Relaxed point defects in ZrTi2O6 (P1)

Each is one defect in a periodic cell, named by the atoms that it adds and removes. Nearby atoms may have rearranged, and its site needn't be the most stable one. Unless it was free, the lattice is the bulk crystal's, which may come from another functional.

O in place of one Zr atom (O97Ti32Zr15, charge -6), loosely relaxed in r2SCAN:
144
Lattice="9.4365 -5.5436 0.0237 9.449 5.5445 0.0254 0.274 0.0124 14.9991" pbc="T T T"
Ti 11.783 -2.94 0.045
Zr 9.455 0.158 0.044
Zr 14.1 0.151 0.105
O 5.9 -1.7 0.805
O 10.564 -1.656 0.832
O 15.281 -1.67 0.86
O 11.013 1.092 0.915
O 15.748 1.075 0.891
O 6.248 1.109 0.982
O 10.894 3.762 0.994
O 10.887 -4.265 1.058
O 13.215 2.21 1.494
O 13.094 -3.198 1.631
O 8.415 2.179 1.64
O 8.298 -3.161 1.651
O 3.816 -0.41 1.687
O 13.171 -0.456 1.842
O 8.506 -0.445 1.806
O 17.91 -0.419 2.001
Ti 9.509 3.614 2.169
Ti 4.864 -2.036 2.344
Ti 9.61 -2.085 2.43
Ti 2.494 0.758 2.402
Ti 14.302 -2.066 2.453
Ti 7.257 0.77 2.522
Ti 11.923 0.803 2.546
Ti 16.708 0.783 2.527
O 1.34 -0.465 3.244
O 10.74 -0.453 3.26
O 6.012 -0.449 3.257
O 15.428 -0.408 3.278
O 10.869 2.369 3.349
O 6.107 -3.115 3.361
O 10.831 -3.14 3.433
O 6.145 2.414 3.367
O 3.794 -1.745 4.065
O 8.534 -1.746 4.131
O 3.492 1.152 4.103
O 12.948 1.155 4.135
O 8.199 -4.37 4.156
O 13.258 -1.752 4.166
O 8.201 1.126 4.173
O 8.554 3.755 4.153
Zr 4.878 -0.06 4.903
Zr 9.622 -0.055 4.946
Ti 11.896 2.733 4.881
Zr 9.637 5.478 4.868
Ti 11.975 -2.856 4.98
Ti 7.201 -2.797 4.959
Zr 14.349 -0.048 4.962
Ti 7.255 2.744 4.967
O 10.922 -4.381 5.849
O 6.182 1.187 5.817
O 10.942 1.181 5.833
O 6.014 -1.666 5.914
O 10.756 -1.69 5.922
O 15.485 -1.656 5.949
O 15.655 1.196 5.852
O 10.748 3.855 5.906
O 8.365 -3.151 6.647
O 3.818 -0.476 6.633
O 18.037 -0.473 6.65
O 8.365 2.387 6.64
O 13.09 2.395 6.648
O 13.091 -3.149 6.665
O 8.583 -0.481 6.651
O 13.287 -0.479 6.678
Ti 4.762 -1.999 7.521
Ti 9.615 -2.038 7.502
Zr 7.193 0.689 7.521
Ti 9.553 3.544 7.493
Ti 14.29 -2.007 7.576
Zr 2.492 0.747 7.558
Zr 11.955 0.734 7.568
Zr 16.685 0.694 7.559
O 6.09 -3.135 8.322
O 10.847 -3.111 8.399
O 1.071 -0.391 8.412
O 5.758 -0.39 8.408
O 10.538 -0.423 8.43
O 15.235 -0.393 8.442
O 6.125 2.413 8.363
O 10.814 2.421 8.365
O 3.642 -1.657 9.11
O 8.42 -1.648 9.093
O 8.415 3.906 9.073
O 13.163 -1.673 9.16
O 8.305 1.086 9.199
O 8.266 -4.411 9.256
O 13.037 1.132 9.261
O 3.583 1.151 9.262
Ti 7.168 -2.759 9.872
Ti 7.264 2.752 9.991
Ti 11.793 2.801 10.019
Ti 11.977 -2.787 10.146
Ti 9.543 -0.081 10.055
Ti 4.824 0 10.081
Ti 14.266 -0.025 10.095
Ti 9.593 5.498 10.1
O 5.896 -1.616 10.677
O 10.604 -1.691 10.835
O 15.42 -1.61 10.787
O 10.806 1.074 10.82
O 10.539 3.882 10.787
O 10.794 -4.401 10.887
O 6.082 1.175 10.889
O 15.406 1.24 10.944
O 8.319 2.298 11.438
O 8.066 -3.077 11.5
O 13.001 -3.11 11.641
O 3.816 -0.365 11.644
O 12.783 2.407 11.585
O 8.481 -0.399 11.652
O 13.193 -0.371 11.651
O 17.895 -0.279 11.678
Zr 4.908 -2.187 12.407
Ti 7.238 0.801 12.443
Ti 11.906 0.773 12.435
Ti 16.667 0.932 12.509
Zr 9.502 -2.17 12.616
Ti 2.455 0.74 12.563
Zr 14.575 -2.072 12.667
Zr 9.322 3.625 12.844
O 1.321 -0.448 13.125
O 6.171 -0.594 13.152
O 7.221 3.455 13.201
O 10.726 -0.398 13.296
O 15.339 -0.157 13.298
O 11.05 -3.156 13.424
O 6.193 -3.213 13.55
O 10.884 2.296 13.505
O 5.808 1.755 13.69
O 8.486 -4.009 13.773
O 13.083 1.2 13.928
O 8.361 1.213 13.951
O 3.911 -1.633 14.133
O 3.475 1.037 14.151
O 13.356 -1.633 14.292
O 8.562 -1.502 14.314
O 8.897 3.774 14.792
Zr 5.141 0.082 14.853
Ti 7.358 2.728 14.938
Ti 12.13 2.716 14.915
Ti 7.5 -2.921 15.008

O in place of one Zr atom (O97Ti32Zr15, charge -1, atomic moments summing to 0.9 μB), loosely relaxed in r2SCAN:
144
Lattice="9.4365 -5.5436 0.0237 9.449 5.5445 0.0254 0.274 0.0124 14.9991" pbc="T T T"
Ti 7.118 -2.82 0.024
Zr 4.741 0.022 0.025
Ti 11.819 2.651 0.033
Ti 11.751 -2.996 0.083
Ti 7.213 2.729 0.173
O 5.84 -1.708 0.844
O 10.612 -1.717 0.8
O 10.601 3.827 0.847
O 15.32 -1.692 0.852
O 6.194 1.131 0.935
O 15.68 1.146 0.947
O 10.869 -4.43 0.976
O 10.907 1.094 0.96
O 13.055 -3.273 1.582
O 8.332 -3.18 1.572
O 8.368 2.336 1.566
O 13.062 2.279 1.566
O 13.171 -0.484 1.651
O 8.481 -0.401 1.704
O 17.911 -0.414 1.73
O 3.705 -0.463 1.761
Ti 4.821 -2.132 2.479
Ti 9.579 -2.062 2.454
Ti 14.281 -2.093 2.465
Ti 2.515 0.748 2.532
Ti 7.205 0.706 2.51
Ti 11.974 0.689 2.481
Ti 16.696 0.742 2.52
Ti 9.652 3.506 2.507
O 1.255 -0.473 3.23
O 5.98 -0.484 3.235
O 10.712 -0.476 3.239
O 15.424 -0.457 3.221
O 6.107 2.375 3.341
O 6.101 -3.175 3.359
O 10.831 -3.159 3.357
O 10.828 2.372 3.372
O 8.212 -4.4 4.083
O 3.793 -1.767 4.097
O 8.517 -1.741 4.085
O 13.238 -1.748 4.071
O 3.491 1.135 4.089
O 8.207 1.135 4.072
O 12.932 1.122 4.068
O 8.518 3.801 4.09
Zr 4.895 -0.053 4.942
Zr 9.617 -0.026 4.936
Zr 14.344 -0.034 4.927
Ti 7.24 -2.824 4.993
Ti 11.945 -2.806 5.009
Ti 7.217 2.721 4.984
Ti 11.93 2.709 5.026
Zr 9.604 5.496 4.967
O 10.931 -4.354 5.809
O 6.227 1.172 5.809
O 10.957 1.173 5.835
O 15.668 1.182 5.828
O 6.013 -1.69 5.889
O 10.729 -1.686 5.893
O 15.459 -1.682 5.886
O 10.743 3.859 5.889
O 8.363 -3.173 6.599
O 13.073 -3.163 6.603
O 3.825 -0.497 6.623
O 8.563 -0.489 6.624
O 13.247 -0.517 6.584
O 8.368 2.374 6.596
O 13.1 2.367 6.618
O 17.98 -0.508 6.659
Ti 4.834 -2.013 7.494
Ti 9.563 -2.03 7.524
Zr 2.485 0.724 7.53
Ti 14.246 -1.989 7.553
Zr 7.247 0.718 7.559
Zr 11.99 0.69 7.58
Zr 16.633 0.688 7.581
Ti 9.514 3.526 7.572
O 6.093 -3.129 8.346
O 6.094 2.422 8.336
O 10.807 -3.136 8.366
O 1.043 -0.408 8.367
O 5.782 -0.413 8.377
O 10.513 -0.414 8.419
O 15.147 -0.373 8.366
O 10.83 2.408 8.359
O 8.4 -1.659 9.086
O 13.109 -1.657 9.1
O 3.691 -1.647 9.093
O 8.394 3.87 9.089
O 3.572 1.137 9.221
O 8.24 -4.413 9.259
O 8.317 1.125 9.253
O 12.977 1.171 9.283
Ti 7.174 -2.775 9.94
Ti 11.92 2.742 9.94
Ti 4.814 -0.043 9.998
Ti 9.567 -0.035 10.028
Ti 7.076 2.795 10.005
Ti 11.913 -2.788 10.062
Ti 18.989 -0.035 10.074
Ti 14.278 -0.134 10.176
O 5.909 -1.63 10.741
O 15.389 -1.553 10.693
O 10.607 3.898 10.729
O 10.581 -1.65 10.795
O 6.061 1.115 10.806
O 10.707 -4.41 10.887
O 10.681 1.171 10.938
O 15.424 1.186 10.963
O 12.77 -3.225 11.59
O 8.107 -3.109 11.553
O 3.78 -0.403 11.608
O 8.458 -0.387 11.646
O 13.079 -0.331 11.58
O 8.03 2.416 11.64
O 12.765 2.43 11.642
O 17.938 -0.389 11.653
Ti 7.217 0.741 12.322
Ti 11.944 0.748 12.442
Ti 2.587 0.815 12.397
Ti 16.676 0.784 12.433
Zr 4.879 -2.155 12.461
Zr 9.587 -2.184 12.542
Zr 9.634 3.38 12.458
O 14.384 -2.353 13.162
O 1.317 -0.493 13.209
O 6.004 -0.386 13.244
O 10.752 -0.482 13.285
O 15.677 -0.348 13.377
O 10.937 -3.316 13.547
O 6.204 -3.249 13.539
O 10.817 2.168 13.611
O 5.822 2.311 13.618
O 8.449 -4.235 13.934
O 13.079 1.132 13.988
O 8.187 1.268 13.972
O 13.534 -1.844 14.137
O 3.562 1.045 14.053
O 3.844 -1.686 14.212
O 8.54 -1.546 14.221
O 8.581 3.929 14.219
Zr 9.734 -5.476 14.905
Zr 14.559 0.129 14.948
Zr 9.701 0.184 14.916

O in place of one Zr atom (O97Ti32Zr15, charge -3, atomic moments summing to 0.9 μB), loosely relaxed in r2SCAN:
144
Lattice="9.4365 -5.5436 0.0237 9.449 5.5445 0.0254 0.274 0.0124 14.9991" pbc="T T T"
Ti 7.063 -2.884 0.023
Ti 11.844 2.679 0.042
Ti 7.277 2.743 0.209
O 5.824 -1.712 0.831
O 10.528 -1.72 0.842
O 15.34 -1.729 0.899
O 10.953 1.082 0.928
O 15.606 1.089 0.91
O 10.603 3.835 0.85
O 10.855 -4.417 0.998
O 6.256 1.093 0.974
O 8.28 -3.213 1.581
O 13.056 -3.236 1.6
O 8.406 2.308 1.61
O 13.023 2.342 1.616
O 3.732 -0.414 1.738
O 17.893 -0.426 1.722
O 8.469 -0.435 1.778
O 13.226 -0.434 1.787
Ti 9.571 -2.099 2.427
Ti 4.817 -2.106 2.474
Ti 14.278 -2.089 2.488
Ti 11.976 0.713 2.503
Ti 16.642 0.733 2.465
Ti 2.5 0.779 2.471
Ti 9.662 3.526 2.523
Ti 7.201 0.699 2.556
O 1.253 -0.466 3.232
O 5.973 -0.491 3.26
O 10.724 -0.474 3.253
O 15.443 -0.479 3.264
O 6.071 -3.183 3.352
O 10.813 -3.165 3.385
O 6.11 2.359 3.367
O 10.825 2.374 3.379
O 8.182 -4.405 4.067
O 3.775 -1.753 4.098
O 8.504 -1.753 4.112
O 13.24 -1.764 4.114
O 3.471 1.14 4.086
O 8.215 1.137 4.112
O 12.922 1.136 4.107
O 8.521 3.802 4.1
Zr 9.621 -0.053 4.936
Zr 0.147 -0.015 4.919
Zr 4.864 -0.035 4.945
Zr 14.339 -0.035 4.933
Ti 7.239 -2.838 4.982
Ti 11.939 -2.82 5.013
Ti 7.219 2.724 4.991
Ti 11.937 2.71 5.042
O 10.926 -4.362 5.83
O 6.222 1.164 5.816
O 10.938 1.169 5.843
O 15.658 1.173 5.839
O 5.994 -1.702 5.88
O 10.731 -1.69 5.917
O 15.455 -1.688 5.899
O 10.73 3.858 5.889
O 8.357 -3.175 6.6
O 13.074 -3.173 6.613
O 3.806 -0.505 6.617
O 8.557 -0.495 6.632
O 13.24 -0.52 6.592
O 17.983 -0.502 6.642
O 8.361 2.376 6.6
O 13.085 2.359 6.62
Ti 4.847 -2.027 7.479
Ti 9.523 3.526 7.545
Ti 9.553 -2.024 7.551
Ti 14.243 -1.989 7.556
Zr 2.492 0.723 7.551
Zr 7.239 0.701 7.559
Zr 11.956 0.66 7.585
Zr 16.638 0.679 7.581
O 6.091 -3.142 8.34
O 5.773 -0.441 8.343
O 6.102 2.42 8.31
O 10.822 2.4 8.347
O 10.799 -3.138 8.371
O 1.046 -0.413 8.363
O 10.494 -0.428 8.441
O 15.142 -0.372 8.354
O 3.677 -1.652 9.074
O 8.375 -1.655 9.098
O 13.1 -1.655 9.102
O 8.394 3.878 9.07
O 8.253 -4.417 9.25
O 3.582 1.141 9.227
O 8.349 1.147 9.22
O 12.967 1.16 9.269
Ti 11.922 2.739 9.921
Ti 7.164 -2.793 9.956
Ti 4.829 -0.064 10
Ti 7.104 2.776 9.969
Ti 11.904 -2.786 10.081
Ti 9.528 -0.023 10.088
Ti 9.562 5.505 10.052
Ti 14.273 -0.147 10.175
O 15.391 -1.575 10.626
O 5.87 -1.684 10.73
O 6.14 1.027 10.669
O 10.606 3.893 10.725
O 10.567 -1.641 10.812
O 10.74 -4.418 10.859
O 15.452 1.151 10.938
O 10.676 1.176 10.955
O 8.134 -3.115 11.541
O 12.786 -3.187 11.596
O 3.786 -0.373 11.619
O 13.078 -0.299 11.58
O 8.046 2.437 11.623
O 12.776 2.431 11.599
O 17.953 -0.381 11.65
O 8.42 -0.329 11.673
Ti 7.147 0.842 12.415
Ti 16.677 0.775 12.447
Ti 2.593 0.857 12.412
Zr 4.852 -2.164 12.482
Ti 11.944 0.773 12.469
Zr 9.642 3.394 12.47
Zr 9.55 -2.134 12.567
O 5.707 2.536 12.67
O 1.319 -0.46 13.205
O 6.004 -0.436 13.205
O 10.724 -0.433 13.299
O 15.677 -0.395 13.33
O 10.907 -3.297 13.522
O 6.248 -3.226 13.469
O 10.916 2.261 13.571
O 6.012 2.075 13.878
O 8.429 -4.265 13.95
O 13.154 1.223 13.957
O 8.345 1.278 13.987
O 3.57 1.092 14.059
O 3.852 -1.633 14.225
O 8.592 3.931 14.226
O 8.511 -1.565 14.262
O 13.199 -1.609 14.338
Zr 9.775 -5.435 14.926
Zr 14.452 -0.092 14.86
Ti 12.125 -2.84 14.981
Zr 5.052 0.077 14.993
Zr 9.702 0.118 15.004

O in place of one Zr atom (O97Ti32Zr15, charge -5, atomic moments summing to 0.9 μB), loosely relaxed in r2SCAN:
144
Lattice="9.4365 -5.5436 0.0237 9.449 5.5445 0.0254 0.274 0.0124 14.9991" pbc="T T T"
Ti 11.77 -2.942 0.058
Zr 14.091 0.155 0.093
O 5.893 -1.699 0.802
O 10.558 -1.66 0.834
O 15.274 -1.682 0.861
O 11.01 1.084 0.919
O 15.749 1.068 0.881
O 10.901 -4.282 1.046
O 6.236 1.113 0.984
O 10.765 3.742 0.968
O 13.19 2.227 1.494
O 8.302 -3.16 1.645
O 13.094 -3.2 1.635
O 8.396 2.253 1.564
O 3.803 -0.413 1.683
O 8.509 -0.412 1.793
O 13.177 -0.449 1.843
O 17.919 -0.46 2.029
Ti 4.869 -2.039 2.343
Ti 9.538 3.594 2.311
Ti 9.602 -2.079 2.437
Ti 2.495 0.758 2.411
Ti 14.3 -2.066 2.458
Ti 7.256 0.77 2.529
Ti 11.922 0.794 2.548
Ti 16.722 0.768 2.511
O 6.018 -0.441 3.25
O 6.105 -3.119 3.35
O 1.34 -0.467 3.268
O 10.737 -0.453 3.264
O 15.432 -0.411 3.273
O 10.826 -3.141 3.431
O 6.149 2.414 3.371
O 10.865 2.367 3.369
O 8.197 -4.37 4.146
O 3.799 -1.739 4.066
O 8.526 -1.735 4.123
O 8.22 1.142 4.146
O 3.494 1.153 4.105
O 12.947 1.159 4.135
O 13.26 -1.75 4.166
O 8.564 3.758 4.197
Ti 7.199 -2.798 4.95
Zr 4.881 -0.057 4.907
Zr 0.187 -0.042 4.87
Ti 11.915 2.743 4.905
Ti 11.975 -2.851 4.98
Zr 9.623 -0.054 4.952
Zr 14.348 -0.049 4.953
Ti 7.246 2.739 4.981
O 6.204 1.177 5.82
O 10.944 1.181 5.834
O 15.656 1.192 5.844
O 10.932 -4.372 5.86
O 6.015 -1.671 5.906
O 10.759 -1.688 5.921
O 10.757 3.86 5.919
O 15.489 -1.657 5.956
O 8.369 -3.161 6.632
O 3.828 -0.475 6.634
O 8.37 2.375 6.647
O 13.09 2.391 6.643
O 13.098 -3.154 6.661
O 8.585 -0.488 6.651
O 13.296 -0.482 6.678
O 18.042 -0.473 6.667
Ti 9.611 -2.053 7.496
Ti 4.772 -2.001 7.515
Zr 7.209 0.68 7.537
Ti 9.555 3.536 7.494
Ti 14.283 -2.01 7.57
Zr 2.5 0.74 7.567
Zr 11.961 0.729 7.559
Zr 16.673 0.694 7.553
O 6.088 -3.143 8.321
O 10.847 -3.12 8.397
O 1.081 -0.406 8.418
O 5.767 -0.41 8.407
O 10.543 -0.431 8.427
O 6.121 2.401 8.368
O 10.815 2.408 8.364
O 15.239 -0.404 8.451
O 3.645 -1.659 9.103
O 8.419 -1.653 9.087
O 8.411 3.891 9.083
O 8.274 -4.412 9.238
O 13.163 -1.674 9.158
O 8.315 1.085 9.219
O 3.588 1.149 9.268
O 13.032 1.131 9.262
Ti 7.16 -2.761 9.877
Ti 9.561 -0.099 10.035
Ti 7.233 2.755 9.976
Ti 11.797 2.795 10
Ti 11.975 -2.788 10.133
Ti 4.823 -0.02 10.076
Ti 14.266 -0.02 10.088
Ti 9.582 5.517 10.08
O 5.888 -1.638 10.698
O 10.608 -1.701 10.834
O 15.413 -1.623 10.814
O 10.786 1.076 10.832
O 10.525 3.858 10.785
O 10.799 -4.402 10.891
O 6.083 1.135 10.877
O 15.417 1.221 10.932
O 8.073 -3.099 11.489
O 8.233 2.296 11.483
O 13.006 -3.096 11.645
O 3.81 -0.373 11.639
O 8.486 -0.428 11.645
O 13.184 -0.37 11.645
O 12.77 2.404 11.582
O 17.904 -0.286 11.653
Zr 4.878 -2.189 12.434
Ti 7.256 0.736 12.408
Ti 11.913 0.764 12.429
Ti 16.68 0.913 12.505
Zr 9.506 -2.194 12.622
Ti 2.461 0.736 12.553
Zr 14.535 -2.054 12.677
Zr 9.392 3.594 12.741
O 1.352 -0.475 13.109
O 6.137 -0.574 13.169
O 10.735 -0.409 13.285
O 15.313 -0.152 13.285
O 7.358 3.587 13.323
O 11.052 -3.171 13.431
O 6.203 -3.21 13.538
O 10.858 2.281 13.529
O 5.895 1.847 13.666
O 8.489 -4.008 13.765
O 8.364 1.233 13.942
O 13.078 1.233 13.926
O 3.52 1.072 14.122
O 3.884 -1.624 14.155
O 13.342 -1.615 14.296
O 8.554 -1.495 14.302
O 8.801 3.971 14.701
Zr 5.134 0.099 14.858
Ti 12.112 2.727 14.947
Ti 7.502 -2.915 15
Zr 9.74 0.162 15.017
Ti 7.356 2.697 14.986

O in place of one Zr atom (O97Ti32Zr15, charge +1, atomic moments summing to 0.8 μB), loosely relaxed in r2SCAN:
144
Lattice="9.4365 -5.5436 0.0237 9.449 5.5445 0.0254 0.274 0.0124 14.9991" pbc="T T T"
Zr 9.399 -5.489 0.046
Ti 7.101 -2.863 0.045
Zr 4.753 -0.062 0.033
Ti 11.803 2.656 0.046
Ti 7.241 2.722 0.194
O 15.282 -1.766 0.831
O 10.509 -1.722 0.81
O 5.824 -1.756 0.866
O 6.184 1.127 0.875
O 10.928 1.063 0.935
O 15.654 1.062 0.91
O 10.574 3.814 0.87
O 10.864 -4.441 0.95
O 8.305 -3.247 1.577
O 13.011 -3.23 1.634
O 8.383 2.287 1.554
O 13.008 2.315 1.609
O 8.439 -0.42 1.734
O 3.701 -0.465 1.774
O 17.861 -0.474 1.784
O 13.229 -0.44 1.759
Ti 9.562 -2.078 2.416
Ti 4.779 -2.135 2.496
Ti 14.256 -2.083 2.481
Ti 7.166 0.714 2.514
Ti 11.978 0.697 2.493
Ti 16.615 0.729 2.505
Ti 2.483 0.772 2.467
Ti 9.66 3.494 2.549
O 1.24 -0.489 3.229
O 5.963 -0.496 3.228
O 10.714 -0.498 3.227
O 15.426 -0.498 3.267
O 6.096 2.352 3.347
O 6.067 -3.213 3.375
O 10.786 -3.19 3.389
O 10.812 2.335 3.405
O 8.176 -4.411 4.088
O 3.784 -1.769 4.115
O 13.231 -1.764 4.136
O 8.499 -1.749 4.103
O 3.447 1.125 4.093
O 8.186 1.13 4.065
O 12.924 1.116 4.109
O 8.526 3.788 4.124
Ti 7.229 -2.847 4.945
Zr 0.16 -0.011 4.926
Zr 4.878 -0.032 4.919
Zr 9.628 -0.022 4.885
Ti 11.913 -2.834 4.978
Zr 14.352 -0.035 4.955
Ti 7.215 2.713 4.98
Ti 11.947 2.696 5.041
O 6.229 1.16 5.814
O 10.929 -4.36 5.875
O 6.02 -1.699 5.895
O 10.746 -1.672 5.908
O 15.46 -1.7 5.935
O 10.944 1.168 5.853
O 15.673 1.161 5.883
O 10.757 3.869 5.912
O 8.369 -3.187 6.618
O 13.082 -3.179 6.638
O 3.847 -0.512 6.615
O 8.585 -0.494 6.61
O 8.379 2.364 6.6
O 13.097 2.364 6.626
O 13.345 -0.485 6.696
O 18.015 -0.497 6.668
Ti 4.879 -2.03 7.465
Ti 9.512 -1.984 7.455
Ti 14.249 -2.043 7.531
Zr 2.533 0.676 7.544
Zr 7.228 0.683 7.548
Ti 9.558 3.519 7.504
Zr 11.968 0.696 7.577
Zr 16.697 0.687 7.604
O 6.12 2.389 8.322
O 6.107 -3.156 8.369
O 10.82 -3.114 8.389
O 1.081 -0.39 8.422
O 5.773 -0.433 8.381
O 10.525 -0.42 8.44
O 10.837 2.414 8.373
O 15.227 -0.44 8.533
O 3.675 -1.617 9.089
O 8.401 -1.632 9.066
O 13.093 -1.646 9.126
O 8.455 3.883 9.083
O 8.328 1.146 9.237
O 8.298 -4.404 9.282
O 3.557 1.189 9.294
O 12.996 1.195 9.274
Ti 11.816 -2.74 9.879
Ti 7.205 2.778 9.888
Ti 11.9 2.801 9.948
Ti 7.194 -2.744 9.952
Ti 4.793 -0.071 10.012
Ti 9.582 -0.029 10.035
Ti 9.631 -5.52 10.098
Ti 14.199 0.035 10.221
O 15.469 -1.427 10.501
O 10.624 -1.662 10.818
O 5.911 -1.624 10.754
O 6.076 1.089 10.757
O 10.616 3.927 10.789
O 10.659 1.191 10.947
O 10.907 -4.363 10.969
O 15.396 1.268 11.03
O 8.153 -3.114 11.532
O 3.777 -0.407 11.636
O 8.46 -0.408 11.617
O 13.06 -0.314 11.6
O 7.977 2.437 11.604
O 12.754 2.422 11.615
O 18.007 -0.347 11.672
O 13.313 -3.192 11.764
Ti 7.189 0.678 12.29
O 14.204 -2.506 12.462
Zr 4.884 -2.214 12.466
Ti 11.903 0.778 12.483
Ti 16.701 0.8 12.466
Zr 9.547 3.367 12.482
Zr 9.584 -2.182 12.597
Ti 2.531 0.651 12.556
O 5.626 2.313 13.06
O 6.022 -0.426 13.241
O 1.345 -0.494 13.305
O 10.683 -0.426 13.291
O 15.677 -0.395 13.302
O 11.098 -3.254 13.402
O 6.259 -3.261 13.523
O 10.814 2.206 13.603
O 8.53 -4.201 13.917
O 8.154 1.322 13.919
O 13.112 1.221 13.954
O 3.65 1.114 14.085
O 3.832 -1.679 14.199
O 8.507 -1.543 14.247
O 8.563 3.947 14.223
O 13.203 -1.587 14.34
Zr 14.482 -0.029 14.855
Ti 12.127 -2.821 15.019
Zr 9.655 0.18 14.955

O in place of one Ti atom (O97Ti31Zr16, charge -2), loosely relaxed in r2SCAN:
144
Lattice="9.4365 -5.5436 0.0237 9.449 5.5445 0.0254 0.274 0.0124 14.9991" pbc="T T T"
Ti 7.039 -2.855 0.039
Ti 7.105 2.711 0.023
Ti 11.825 2.704 0.041
Ti 11.826 -2.842 0.053
O 5.827 -1.702 0.83
O 10.573 -1.715 0.835
O 15.282 -1.709 0.815
O 10.586 3.829 0.845
O 11.005 -4.477 0.92
O 6.237 1.087 0.89
O 10.936 1.116 0.943
O 15.679 1.1 0.932
O 13.111 -3.272 1.493
O 8.36 -3.245 1.528
O 8.364 2.305 1.532
O 13.071 2.313 1.559
O 3.759 -0.436 1.727
O 8.468 -0.431 1.745
O 13.188 -0.43 1.74
O 17.954 -0.412 1.738
Ti 4.833 -2.085 2.466
Ti 9.572 -2.091 2.475
Ti 14.296 -2.106 2.467
Ti 2.51 0.716 2.512
Ti 7.206 0.718 2.518
Ti 11.939 0.732 2.512
Ti 16.728 0.745 2.509
Ti 9.585 3.439 2.46
O 1.288 -0.491 3.221
O 10.715 -0.48 3.235
O 15.48 -0.494 3.173
O 6.095 -3.187 3.337
O 10.837 -3.18 3.331
O 5.973 -0.471 3.255
O 6.14 2.372 3.309
O 10.814 2.339 3.392
O 3.542 1.165 4.032
O 8.232 -4.405 4.076
O 3.78 -1.761 4.104
O 13.268 -1.751 4.06
O 8.527 -1.745 4.086
O 8.222 1.132 4.075
O 12.942 1.15 4.077
O 8.538 3.802 4.081
Zr 14.406 -0.009 4.842
Zr 0.208 -0.042 4.926
Ti 7.229 -2.8 5.001
Ti 11.964 -2.824 5.026
Zr 4.844 -0.053 4.975
Zr 9.643 -0.024 4.955
Ti 7.25 2.723 4.977
Ti 11.966 2.664 5.055
O 11.027 -4.405 5.775
O 15.526 -1.643 5.844
O 6.214 1.192 5.79
O 15.68 1.198 5.808
O 5.999 -1.676 5.893
O 10.762 -1.675 5.881
O 11.012 1.114 5.888
O 10.742 3.812 5.898
O 13.352 -0.459 6.489
O 8.335 -3.143 6.562
O 13.102 -3.137 6.592
O 8.551 -0.46 6.609
O 8.39 2.379 6.594
O 3.815 -0.468 6.681
O 18.061 -0.485 6.676
O 13.101 2.356 6.655
Ti 4.799 -1.993 7.519
Ti 14.286 -1.927 7.497
Zr 7.21 0.705 7.524
Zr 16.712 0.738 7.538
Ti 9.605 3.502 7.519
Ti 9.551 -2.013 7.566
Zr 12.043 0.549 7.644
Zr 2.499 0.858 7.691
O 10.66 -3.203 8.189
O 6.096 -3.142 8.343
O 6.117 2.416 8.329
O 1.107 -0.466 8.43
O 5.835 -0.459 8.42
O 15.352 -0.415 8.424
O 10.842 2.345 8.37
O 10.483 -0.445 8.471
O 13.147 -1.298 8.808
O 3.692 -1.667 9.129
O 8.426 3.831 9.111
O 8.394 -1.678 9.155
O 3.732 1.109 9.235
O 8.272 -4.438 9.263
O 8.262 1.103 9.267
O 13.038 1.21 9.3
Ti 7.132 2.756 9.938
Ti 7.119 -2.816 9.956
Ti 4.811 -0.06 10.024
Ti 14.183 -0.148 9.977
Ti 11.875 2.761 9.969
Ti 9.508 5.428 10.046
Ti 9.489 -0.079 10.059
O 11.781 -2.407 10.521
O 5.884 -1.702 10.81
O 15.217 -1.74 10.769
O 10.567 3.8 10.819
O 6.014 1.122 10.932
O 10.731 1.075 10.926
O 15.469 1.088 10.893
O 10.576 -1.718 10.976
O 10.58 -4.596 11.051
O 8.09 2.352 11.543
O 8.056 -3.19 11.581
O 3.723 -0.391 11.632
O 12.791 2.384 11.614
O 12.459 -2.978 11.662
O 17.822 -0.476 11.671
O 8.475 -0.447 11.675
O 13.188 -0.387 11.651
Ti 2.399 0.702 12.361
Ti 7.218 0.75 12.42
Ti 16.601 0.728 12.381
Zr 4.819 -2.163 12.525
Ti 11.913 0.724 12.452
Zr 14.231 -2.186 12.563
Zr 9.531 3.324 12.569
Zr 9.481 -2.308 12.681
O 1.325 -0.532 13.284
O 10.759 -0.494 13.334
O 15.43 -0.488 13.265
O 6.03 -0.432 13.287
O 6.15 -3.319 13.541
O 6.232 2.276 13.502
O 10.918 2.211 13.558
O 10.838 -3.444 13.666
O 3.753 1.38 13.762
O 8.396 -4.233 13.886
O 8.439 1.301 13.901
O 13.114 1.251 13.962
O 13.235 -1.556 14.248
O 3.803 -1.545 14.226
O 8.535 3.996 14.247
O 8.488 -1.554 14.276
Zr 9.739 -5.368 14.936
Zr 9.718 0.139 14.989
Zr 14.453 0.119 14.982
Zr 4.963 0.175 14.954
